Relaxed structures from a DFT study of gaseous CCl3O; name: trichloromethoxy radical

They can include metastable forms and fragments. An ion may have rearranged or come apart. Learned potentials proposed many of the starting structures.

The neutral form of the molecule with SMILES ClC(Cl)(Cl)[O] (1 C, 3 Cl and 1 O atoms, doublet), relaxed in ωB97X-D3(BJ):
5
pbc="F F F"
Cl 1.472 -0.885 -0.406
C -0.007 -0.045 0.083
Cl -1.403 -0.871 -0.622
Cl 0.041 1.665 -0.444
O -0.104 0.136 1.389

The cation of the molecule with SMILES ClC(Cl)(Cl)[O] (1 C, 3 Cl and 1 O atoms, charge +1, singlet), relaxed in ωB97X-D3(BJ):
5
pbc="F F F"
Cl 1.636 -0.713 -0.692
C 1.031 -0.085 0.609
Cl -1.925 -0.678 -0.407
Cl -1.389 1.116 -1.072
O 0.647 0.36 1.561

The anion of the molecule with SMILES ClC(Cl)(Cl)[O] (1 C, 3 Cl and 1 O atoms, charge -1, singlet), relaxed in ωB97X-D3(BJ):
5
pbc="F F F"
Cl 1.526 -0.907 -0.367
C -0.018 0.032 0.263
Cl -1.446 -0.94 -0.562
Cl 0.033 1.637 -0.782
O -0.096 0.178 1.448
